Relaxed crystal structures

Eu2Pd3AuGa4 (P-4m2), relaxed in r2SCAN:
{"group": "P-4m2", "cell": {"a": 4.385, "c": 10.271}, "sites": [["Eu", "2g", 0, 0.5, 0.2475], ["Pd", "1a", 0, 0, 0], ["Pd", "1b", 0.5, 0.5, 0], ["Pd", "1c", 0.5, 0.5, 0.5], ["Au", "1d", 0, 0, 0.5], ["Ga", "2g", 0, 0.5, 0.6284], ["Ga", "2g", 0, 0.5, 0.8812]]}

EuAuP (P63/mmc), relaxed in r2SCAN:
{"group": "P6_3/mmc", "cell": {"a": 4.291, "c": 8.287}, "sites": [["Eu", "2a", 0, 0, 0], ["Au", "2d", "1/3", "2/3", 0.75], ["P", "2c", "1/3", "2/3", 0.25]]}

EuPd2Au (P4/mmm), relaxed in r2SCAN:
{"group": "P4/mmm", "cell": {"a": 4.294, "c": 4.037}, "sites": [["Eu", "1a", 0, 0, 0], ["Au", "1c", 0.5, 0.5, 0], ["Pd", "2e", 0, 0.5, 0.5]]}

Eu2Pd5Au (P4/mmm), relaxed in r2SCAN:
{"group": "P4/mmm", "cell": {"a": 4.235, "c": 8.146}, "sites": [["Eu", "1a", 0, 0, 0], ["Eu", "1b", 0, 0, 0.5], ["Au", "1c", 0.5, 0.5, 0], ["Pd", "1d", 0.5, 0.5, 0.5], ["Pd", "4i", 0, 0.5, 0.2504]]}

EuNi4Au (F-43m), relaxed in r2SCAN:
{"group": "F-43m", "cell": {"a": 6.999}, "sites": [["Eu", "4a", 0, 0, 0], ["Au", "4c", 0.25, 0.25, 0.25], ["Ni", "16e", 0.6239, 0.6239, 0.6239]]}

Eu2Rh3Au (R-3m), relaxed in r2SCAN:
{"group": "R-3m", "cell": {"a": 5.436, "c": 13.349}, "sites": [["Eu", "6c", 0, 0, 0.3775], ["Au", "3a", 0, 0, 0], ["Rh", "9d", 0.5, 0, 0.5]]}

Eu2Pd4PtAu (P4/mmm), relaxed in r2SCAN:
{"group": "P4/mmm", "cell": {"a": 4.229, "c": 8.151}, "sites": [["Eu", "1a", 0, 0, 0], ["Eu", "1b", 0, 0, 0.5], ["Au", "1c", 0.5, 0.5, 0], ["Pt", "1d", 0.5, 0.5, 0.5], ["Pd", "4i", 0, 0.5, 0.2508]]}

Eu2Pd5AuH (Pmmm), relaxed in r2SCAN:
{"group": "Pmmm", "cell": {"a": 4.105, "b": 4.247, "c": 8.483}, "sites": [["Eu", "2q", 0, 0, 0.2523], ["Pd", "2t", 0.5, 0.5, 0.252], ["Au", "1e", 0, 0.5, 0], ["Pd", "1b", 0.5, 0, 0], ["Pd", "1g", 0, 0.5, 0.5], ["Pd", "1d", 0.5, 0, 0.5], ["H", "1h", 0.5, 0.5, 0.5]]}

Eu2Pd4CuAu (P4/mmm), relaxed in r2SCAN:
{"group": "P4/mmm", "cell": {"a": 4.25, "c": 7.97}, "sites": [["Eu", "1a", 0, 0, 0], ["Eu", "1b", 0, 0, 0.5], ["Au", "1c", 0.5, 0.5, 0], ["Cu", "1d", 0.5, 0.5, 0.5], ["Pd", "4i", 0, 0.5, 0.2584]]}

Eu2Pd5AuH (Amm2), relaxed in r2SCAN:
{"group": "Amm2", "cell": {"a": 4.917, "b": 6.053, "c": 10.178}, "sites": [["Eu", "2a", 0, 0, 0], ["Eu", "2b", 0.5, 0, 0.3242], ["Pd", "2a", 0, 0, 0.5041], ["Pd", "4d", 0, 0.2279, 0.7392], ["Pd", "4e", 0.5, 0.2365, 0.5779], ["Au", "2b", 0.5, 0, 0.8178], ["H", "2a", 0, 0, 0.323]]}

Eu2Pd5AuH (Ima2), relaxed in r2SCAN:
{"group": "Ima2", "cell": {"a": 9.852, "b": 5.916, "c": 10.399}, "sites": [["Eu", "4a", 0, 0, 0], ["Eu", "4b", 0.25, 0.0091, 0.3374], ["Pd", "4a", 0, 0, 0.5158], ["Pd", "4b", 0.25, 0.2444, 0.5908], ["Pd", "4b", 0.25, 0.5021, 0.3285], ["Pd", "8c", -0.0001, 0.7327, 0.2458], ["Au", "4b", 0.25, 0.7325, 0.0927], ["H", "4a", 0, 0, 0.3376]]}
